Relaxed structures from a DFT study of gaseous WH2F4; name: tetrafluorodihydridotungsten

They can include metastable forms and fragments. An ion may have rearranged or come apart. Learned potentials proposed many of the starting structures.

The neutral form of WH2F4 (4 F, 2 H and 1 W atoms, singlet), relaxed in ωB97X-D3(BJ):
7
pbc="F F F"
W 0.047 0.126 0.03
H -0.843 -0.845 -0.996
H -0.027 -1.488 0.451
F 1.845 -0.132 0.409
F 0.716 0.767 -1.578
F -0.303 0.345 1.839
F -1.436 1.226 -0.154

The cation of WH2F4 (4 F, 2 H and 1 W atoms, charge +1, doublet), relaxed in ωB97X-D3(BJ):
7
pbc="F F F"
W 0.11 0.447 0.23
H -0.659 -1.13 -1.127
H -0.277 -1.585 -0.645
F 0.944 -0.845 1.19
F 1.065 0.694 -1.27
F 0.459 2.039 1.001
F -1.642 0.38 0.621

The anion of WH2F4 (4 F, 2 H and 1 W atoms, charge -1, doublet), relaxed in ωB97X-D3(BJ):
7
pbc="F F F"
W 0.057 0.148 0.032
H -0.291 -1.03 -1.139
H -0.615 -1.295 0.621
F 1.875 -0.456 0.276
F 0.634 1.07 -1.561
F -0.003 0.543 1.92
F -1.657 1.022 -0.149
